Relaxed structures from a DFT study of atomic N adsorbed on bare rutile TiO2(110)

They can include metastable forms and reference structures, such as a clean host or a free molecule. Learned potentials proposed many of the starting structures, and made any amorphous part.

A slab (H12NO78Ti36, net moment 1 μB), relaxed in r2SCAN+rVV10 with the first 54 atoms held:
127
Lattice="10.9719 0 0 3.3121 10.4601 0 0 0 27" pbc="T T F"
H 0.693 0.504 5
H 3.074 2.247 5
H 5.455 3.991 5
H 7.835 5.734 5
H 10.216 7.477 5
H 12.597 9.221 5
H 6.201 1.511 5.433
O 2.484 1.582 5.391
O 4.865 3.325 5.391
H 8.581 3.255 5.433
H 10.962 4.998 5.433
O 7.245 5.068 5.391
H 2.371 6.741 5.433
O 9.626 6.812 5.391
H 4.751 8.485 5.433
O 12.007 8.555 5.391
H 7.132 10.228 5.433
O 3.415 10.299 5.391
O 6.676 0.872 6.001
O 9.057 2.615 6.001
O 11.438 4.358 6.001
O 2.846 6.102 6.001
O 5.227 7.845 6.001
O 7.608 9.588 6.001
Ti 0 0 7.27
Ti 5.486 0 7.27
O 9.032 0.152 7.27
O 4.321 1.591 7.27
Ti 2.381 1.743 7.27
Ti 7.867 1.743 7.27
O 11.413 1.895 7.27
O 6.701 3.335 7.27
Ti 4.761 3.487 7.27
Ti 10.247 3.487 7.27
O 2.821 3.639 7.27
O 9.082 5.078 7.27
Ti 1.656 5.23 7.27
Ti 7.142 5.23 7.27
O 5.202 5.382 7.27
O 11.463 6.821 7.27
Ti 4.037 6.973 7.27
Ti 9.523 6.973 7.27
O 7.583 7.125 7.27
O 2.871 8.565 7.27
Ti 6.417 8.717 7.27
Ti 11.903 8.717 7.27
O 9.963 8.869 7.27
O 5.252 10.308 7.27
O 6.676 0.872 8.538
O 9.057 2.615 8.538
O 11.438 4.358 8.538
O 2.846 6.102 8.538
O 5.227 7.845 8.538
O 7.608 9.588 8.538
O 0.026 0.003 9.307
O 2.398 1.74 9.316
O 4.76 3.472 9.31
O 7.157 5.225 9.3
O 9.537 6.967 9.306
O 11.917 8.708 9.3
Ti 5.965 4.316 10.437
Ti 13.137 9.578 10.429
Ti 1.248 0.876 10.511
Ti 3.579 2.567 10.523
O 7.115 2.776 10.542
Ti 8.355 6.073 10.462
Ti 10.747 7.817 10.463
O 3.293 8.007 10.549
O 5.672 9.747 10.548
O 8.648 0.695 10.561
O 4.737 1.028 10.567
O 11.015 2.439 10.568
O 2.433 4.19 10.567
O 9.5 4.525 10.555
O 4.815 5.935 10.569
O 11.877 6.266 10.556
O 7.187 7.666 10.559
O 9.571 9.411 10.56
Ti 6.7 0.846 10.683
Ti 9.074 2.6 10.682
Ti 11.462 4.339 10.685
Ti 2.875 6.08 10.688
Ti 5.243 7.835 10.677
Ti 7.627 9.565 10.684
O 4.792 3.485 11.836
O 7.162 5.217 11.838
O 9.533 6.968 11.844
O 11.923 8.702 11.838
O 3.341 10.415 11.841
O 2.382 1.731 11.864
O 6.688 0.88 12.521
O 9.04 2.631 12.523
O 11.461 4.364 12.527
O 2.85 6.122 12.532
O 5.244 7.891 12.548
O 7.597 9.57 12.533
Ti 10.901 0.006 13.612
Ti 4.8 3.471 13.627
Ti 7.158 5.201 13.624
Ti 9.54 6.981 13.632
Ti 11.902 8.7 13.622
Ti 2.307 1.92 13.768
O 9.052 0.117 13.93
O 4.297 1.657 13.926
O 11.374 1.857 13.872
O 5.261 5.352 13.933
O 10.006 8.829 13.927
Ti 5.451 0.02 14.002
Ti 7.855 1.741 14.012
O 6.691 3.375 13.981
Ti 10.224 3.503 14.007
O 2.918 3.696 13.956
O 9.081 5.113 13.954
Ti 12.623 5.264 14.018
O 11.436 6.859 13.976
Ti 4.044 6.968 14.022
O 7.647 7.041 13.995
O 2.84 8.612 13.972
Ti 6.476 8.598 14.016
N 5.29 10.367 14.207
O 6.673 0.866 15.067
O 9.061 2.605 15.073
O 11.474 4.319 15.065
O 2.846 6.123 15.088
O 5.251 7.795 15.095
O 7.659 9.537 15.064
O 2.182 0.626 15.276

A slab (H12NO78Ti36, net moment 3 μB), relaxed in r2SCAN+rVV10 with the first 54 atoms held:
127
Lattice="10.9719 0 0 3.3121 10.4601 0 0 0 27" pbc="T T F"
H 0.693 0.504 5
H 3.074 2.247 5
H 5.455 3.991 5
H 7.835 5.734 5
H 10.216 7.477 5
H 12.597 9.221 5
H 6.201 1.511 5.433
O 2.484 1.582 5.391
O 4.865 3.325 5.391
H 8.581 3.255 5.433
H 10.962 4.998 5.433
O 7.245 5.068 5.391
H 2.371 6.741 5.433
O 9.626 6.812 5.391
H 4.751 8.485 5.433
O 12.007 8.555 5.391
H 7.132 10.228 5.433
O 3.415 10.299 5.391
O 6.676 0.872 6.001
O 9.057 2.615 6.001
O 11.438 4.358 6.001
O 2.846 6.102 6.001
O 5.227 7.845 6.001
O 7.608 9.588 6.001
Ti 0 0 7.27
Ti 5.486 0 7.27
O 9.032 0.152 7.27
O 4.321 1.591 7.27
Ti 2.381 1.743 7.27
Ti 7.867 1.743 7.27
O 11.413 1.895 7.27
O 6.701 3.335 7.27
Ti 4.761 3.487 7.27
Ti 10.247 3.487 7.27
O 2.821 3.639 7.27
O 9.082 5.078 7.27
Ti 1.656 5.23 7.27
Ti 7.142 5.23 7.27
O 5.202 5.382 7.27
O 11.463 6.821 7.27
Ti 4.037 6.973 7.27
Ti 9.523 6.973 7.27
O 7.583 7.125 7.27
O 2.871 8.565 7.27
Ti 6.417 8.717 7.27
Ti 11.903 8.717 7.27
O 9.963 8.869 7.27
O 5.252 10.308 7.27
O 6.676 0.872 8.538
O 9.057 2.615 8.538
O 11.438 4.358 8.538
O 2.846 6.102 8.538
O 5.227 7.845 8.538
O 7.608 9.588 8.538
O 2.4 1.732 9.312
O 4.781 3.474 9.311
O 7.162 5.215 9.311
O 9.545 6.959 9.311
O 11.924 8.703 9.311
O 3.333 10.448 9.311
O 8.635 0.694 10.546
Ti 1.206 0.868 10.473
Ti 3.584 2.611 10.472
Ti 5.968 4.351 10.472
O 4.814 5.931 10.546
Ti 8.351 6.092 10.469
O 7.188 7.667 10.544
Ti 10.733 7.834 10.47
O 9.576 9.416 10.545
Ti 13.111 9.582 10.471
Ti 6.693 0.865 10.559
O 4.743 1.026 10.567
O 11.02 2.438 10.559
O 7.118 2.766 10.562
O 2.431 4.184 10.558
O 9.501 4.512 10.573
O 11.885 6.258 10.574
Ti 5.237 7.834 10.56
O 3.297 8.003 10.562
O 5.673 9.742 10.567
Ti 9.073 2.607 10.682
Ti 11.451 4.349 10.668
Ti 2.858 6.091 10.68
Ti 7.623 9.578 10.685
O 2.395 1.737 11.856
O 4.774 3.486 11.855
O 7.155 5.224 11.857
O 9.533 6.971 11.852
O 11.917 8.711 11.857
O 3.32 10.456 11.855
O 6.703 0.857 12.522
O 9.072 2.594 12.549
O 11.458 4.341 12.546
O 2.872 6.088 12.549
O 5.243 7.822 12.521
O 7.643 9.55 12.554
Ti 2.41 1.715 13.65
Ti 4.776 3.478 13.646
Ti 7.162 5.214 13.648
Ti 9.531 6.973 13.643
Ti 11.924 8.7 13.648
Ti 3.326 10.453 13.646
Ti 5.632 0.075 13.832
Ti 6.311 8.607 13.833
O 4.324 1.598 13.933
O 5.255 10.315 13.933
O 9.082 0.101 13.977
Ti 7.931 1.763 14.024
O 11.468 1.833 13.983
O 6.697 3.366 13.965
Ti 10.282 3.484 14.011
O 2.874 3.575 13.983
O 9.067 5.113 13.971
Ti 1.659 5.202 14.011
O 5.245 5.326 13.977
Ti 4.008 6.925 14.023
O 11.444 6.854 13.971
O 7.625 7.095 13.971
O 2.853 8.586 13.965
O 9.99 8.827 13.971
O 6.69 0.861 15.048
O 5.243 7.836 15.048
O 9.089 2.615 15.099
O 11.454 4.347 15.091
O 2.846 6.078 15.098
O 7.591 9.622 15.195
N 7.151 10.222 16.231

A slab (H12NO78Ti36, net moment 3 μB), relaxed in r2SCAN+rVV10 with the first 54 atoms held:
127
Lattice="10.9719 0 0 3.3121 10.4601 0 0 0 27" pbc="T T F"
H 0.693 0.504 5
H 3.074 2.247 5
H 5.455 3.991 5
H 7.835 5.734 5
H 10.216 7.477 5
H 12.597 9.221 5
H 6.201 1.511 5.433
O 2.484 1.582 5.391
O 4.865 3.325 5.391
H 8.581 3.255 5.433
H 10.962 4.998 5.433
O 7.245 5.068 5.391
H 2.371 6.741 5.433
O 9.626 6.812 5.391
H 4.751 8.485 5.433
O 12.007 8.555 5.391
H 7.132 10.228 5.433
O 3.415 10.299 5.391
O 6.676 0.872 6.001
O 9.057 2.615 6.001
O 11.438 4.358 6.001
O 2.846 6.102 6.001
O 5.227 7.845 6.001
O 7.608 9.588 6.001
Ti 0 0 7.27
Ti 5.486 0 7.27
O 9.032 0.152 7.27
O 4.321 1.591 7.27
Ti 2.381 1.743 7.27
Ti 7.867 1.743 7.27
O 11.413 1.895 7.27
O 6.701 3.335 7.27
Ti 4.761 3.487 7.27
Ti 10.247 3.487 7.27
O 2.821 3.639 7.27
O 9.082 5.078 7.27
Ti 1.656 5.23 7.27
Ti 7.142 5.23 7.27
O 5.202 5.382 7.27
O 11.463 6.821 7.27
Ti 4.037 6.973 7.27
Ti 9.523 6.973 7.27
O 7.583 7.125 7.27
O 2.871 8.565 7.27
Ti 6.417 8.717 7.27
Ti 11.903 8.717 7.27
O 9.963 8.869 7.27
O 5.252 10.308 7.27
O 6.676 0.872 8.538
O 9.057 2.615 8.538
O 11.438 4.358 8.538
O 2.846 6.102 8.538
O 5.227 7.845 8.538
O 7.608 9.588 8.538
O 2.4 1.732 9.31
O 4.781 3.475 9.31
O 7.16 5.22 9.309
O 9.543 6.962 9.31
O 11.921 8.705 9.31
O 3.332 10.448 9.309
Ti 1.213 0.858 10.469
Ti 3.589 2.607 10.472
O 2.424 4.181 10.549
Ti 5.966 4.356 10.47
Ti 8.346 6.099 10.469
Ti 10.731 7.836 10.473
O 9.576 9.419 10.549
Ti 13.115 9.574 10.468
O 8.638 0.698 10.551
Ti 6.686 0.86 10.565
O 4.745 1.03 10.559
O 11.021 2.442 10.551
O 7.124 2.771 10.566
Ti 11.455 4.351 10.565
O 9.502 4.512 10.565
O 4.808 5.926 10.56
O 11.879 6.255 10.559
O 7.193 7.672 10.56
O 3.289 8 10.572
O 5.674 9.746 10.572
Ti 9.071 2.604 10.672
Ti 2.861 6.093 10.685
Ti 5.241 7.835 10.672
Ti 7.621 9.578 10.685
O 7.156 5.224 11.85
O 3.325 10.455 11.85
O 2.395 1.738 11.857
O 4.774 3.48 11.856
O 9.537 6.968 11.856
O 11.917 8.711 11.857
O 6.681 0.855 12.521
O 11.462 4.356 12.521
O 2.858 6.085 12.549
O 5.244 7.831 12.546
O 7.63 9.579 12.55
O 9.085 2.587 12.568
Ti 2.4 1.731 13.648
Ti 4.779 3.477 13.647
Ti 7.161 5.215 13.64
Ti 9.538 6.962 13.647
Ti 11.92 8.703 13.648
Ti 3.326 10.452 13.639
Ti 7.773 1.642 13.825
Ti 10.382 3.553 13.825
O 9.077 0.121 13.965
O 4.302 1.617 13.97
O 11.44 1.851 13.966
O 6.705 3.356 13.953
O 2.871 3.591 13.976
O 9.072 5.088 13.953
Ti 1.712 5.246 14.028
O 5.25 5.325 13.979
O 11.455 6.855 13.97
Ti 4.067 6.971 14.014
O 7.633 7.07 13.979
O 2.854 8.599 13.973
Ti 6.421 8.695 14.014
O 10.005 8.815 13.975
O 5.236 10.342 13.973
Ti 8.776 10.42 14.028
O 6.698 0.867 15.047
O 11.446 4.344 15.047
O 2.875 6.102 15.1
O 5.242 7.835 15.091
O 7.609 9.569 15.1
N 9.038 2.651 15.299
O 8.797 2.98 16.422
